Relaxed structures from a DFT study of SiH3(NiPr2) adsorbed on bare α-Al2O3(0001)

They can include metastable forms and reference structures, such as a clean host or a free molecule. Learned potentials proposed many of the starting structures, and made any amorphous part.

A slab (Al56C6H17NO84Si), relaxed in r2SCAN+rVV10 with the first 35 atoms held:
165
Lattice="12.5758 0 0 -6.2879 10.891 0 0 0 28" pbc="T T F"
Al 0.001 0 5
Al 8.085 1.556 5
Al 3.594 3.112 5
Al -0.897 4.668 5
Al 7.187 6.224 5
Al 2.696 7.78 5
Al -1.796 9.335 5
O 11.002 0.59 5.137
O 1.299 1.069 5.137
O 3.871 1.453 5.137
O 6.511 2.146 5.137
O 9.383 2.625 5.137
O -0.621 3.009 5.137
O 2.019 3.702 5.137
O 4.892 4.181 5.137
O 7.464 4.565 5.137
O -2.472 5.258 5.137
O 0.401 5.737 5.137
O 2.972 6.121 5.137
O 5.612 6.814 5.137
O -4.091 7.293 5.137
O -1.519 7.677 5.137
O 1.121 8.369 5.137
O 3.994 8.848 5.137
O 6.565 9.233 5.137
O -3.37 9.925 5.137
O -0.498 10.404 5.137
O 2.074 10.789 5.137
Al 5.391 1.038 6.002
Al 0.899 2.594 6.002
Al 8.984 4.149 6.002
Al 4.492 5.705 6.002
Al 0.001 7.261 6.002
Al -4.49 8.817 6.002
Al 3.594 10.373 6.002
Al 2.695 0.518 6.283
Al 10.78 2.074 6.284
Al 6.29 3.63 6.282
Al 1.794 5.188 6.284
Al -2.692 6.743 6.287
Al 5.391 8.299 6.281
Al 0.896 9.852 6.284
O 4.273 0.063 7.279
O 6.791 0.565 7.281
O 9.592 0.937 7.283
O -0.22 1.623 7.286
O 2.299 2.119 7.284
O 5.103 2.494 7.28
O 7.87 3.174 7.286
O 10.386 3.668 7.287
O 0.61 4.038 7.28
O 3.382 4.731 7.279
O 5.897 5.229 7.284
O 8.697 5.599 7.285
O -1.11 6.28 7.288
O 1.403 6.778 7.286
O 4.206 7.161 7.279
O 6.969 7.837 7.283
O -3.096 8.34 7.274
O -0.287 8.714 7.275
O 2.484 9.405 7.273
O 4.997 9.896 7.279
O -4.782 10.264 7.272
Al 0.003 0 8.163
Al 8.084 1.555 8.181
Al 3.592 3.115 8.164
Al -0.893 4.66 8.17
Al 7.194 6.225 8.184
Al 2.693 7.795 8.172
Al -1.797 9.327 8.173
Al 5.386 1.036 8.575
Al 0.895 2.587 8.614
Al 8.983 4.15 8.582
Al 4.506 5.711 8.564
Al -0.003 7.26 8.623
Al -4.493 8.809 8.578
Al 3.591 10.375 8.581
O 1.109 0.947 9.447
O -1.532 7.891 9.444
O 1.314 8.264 9.444
O 8.373 0.106 9.485
O 11.169 0.478 9.473
O 3.872 1.67 9.463
O 6.673 2.034 9.484
O 9.201 2.54 9.493
O -0.593 3.231 9.525
O 2.177 3.615 9.481
O 4.694 4.101 9.488
O 7.475 4.768 9.487
O -2.3 5.137 9.484
O 0.228 5.584 9.475
O 3.004 6.336 9.457
O 5.78 6.695 9.484
O 8.299 7.198 9.486
O 3.805 8.765 9.483
O 6.575 9.427 9.483
O -3.215 9.808 9.478
O -0.692 10.321 9.468
Al 2.682 0.515 10.441
Al 1.83 5.248 10.372
Al 10.795 2.077 10.484
Al 6.277 3.628 10.483
Al -2.654 6.749 10.499
Al 5.369 8.292 10.479
Al 0.876 9.829 10.481
Al 3.553 3.109 10.739
Al 6.28 10.882 10.728
Al 8.082 1.55 10.764
Al -0.909 4.687 10.751
Al 7.192 6.225 10.765
Al 2.636 7.775 10.772
Al -1.783 9.315 10.755
O 1.488 6.636 11.547
O 6.958 0.447 11.621
O 9.607 1.142 11.63
O -0.4 1.505 11.594
O 2.441 1.996 11.569
O 5.077 2.697 11.624
O 7.675 3.077 11.628
O -2.009 3.565 11.646
O 3.145 4.639 11.615
O 6.055 5.114 11.623
O 8.714 5.81 11.627
O -1.237 6.211 11.587
O 4.179 7.357 11.615
O 6.773 7.747 11.625
O -2.919 8.228 11.627
O -0.273 8.896 11.567
O 2.277 9.297 11.634
O 5.161 9.781 11.619
O -4.784 10.487 11.638
O -2.213 10.857 11.599
Al 5.379 1.032 11.708
Al 8.979 4.148 11.714
Al 4.473 5.699 11.691
Al -4.498 8.817 11.707
Al 3.579 10.364 11.716
O 0.569 4.157 11.934
Al 0.915 2.364 12.203
Al -0.013 7.314 12.228
H 2.738 0.752 13.634
Si 0.628 4.564 13.567
H 3.057 3.247 13.735
H 0.049 7.21 13.825
H 10.949 2.08 13.887
H 11.912 0.606 13.958
H 1.753 5.401 13.971
N 1.038 2.854 14.125
H -0.712 4.866 14.058
C 11.553 1.453 14.546
C 2.51 2.733 14.531
C 2.975 1.282 14.556
H 4.062 1.274 14.671
C 0.123 2.231 15.171
H 10.91 1.075 15.344
H 2.572 0.733 15.409
H 0.759 1.521 15.698
H -1.299 3.748 15.829
C 2.832 3.413 15.855
H 2.526 4.459 15.878
H 3.913 3.381 16.003
C -0.419 3.225 16.202
H 0.318 3.968 16.505
H 2.373 2.894 16.698
H -0.718 2.672 17.095

The free adsorbate (C6H17NSi), relaxed in r2SCAN+rVV10:
25
C6H17NSi
Si 2.1 -0.265 -0.642
H 2.862 0.017 0.611
H 2.694 0.602 -1.691
H 2.332 -1.683 -1.008
C -1.876 -1.081 -0.831
C -0.418 -1.319 -0.459
C -0.307 -2.094 0.858
N 0.392 -0.083 -0.5
C -0.213 1.176 -0.05
C -0.45 1.243 1.461
C 0.634 2.363 -0.495
H -2.409 -0.518 -0.062
H -1.962 -0.544 -1.776
H -2.38 -2.042 -0.937
H 0 -1.967 -1.237
H -0.764 -1.554 1.688
H 0.738 -2.279 1.112
H -0.806 -3.062 0.77
H -1.183 1.277 -0.548
H 0.485 1.074 2.001
H -1.172 0.497 1.791
H -0.837 2.225 1.743
H 0.796 2.354 -1.573
H 0.133 3.294 -0.227
H 1.61 2.37 0
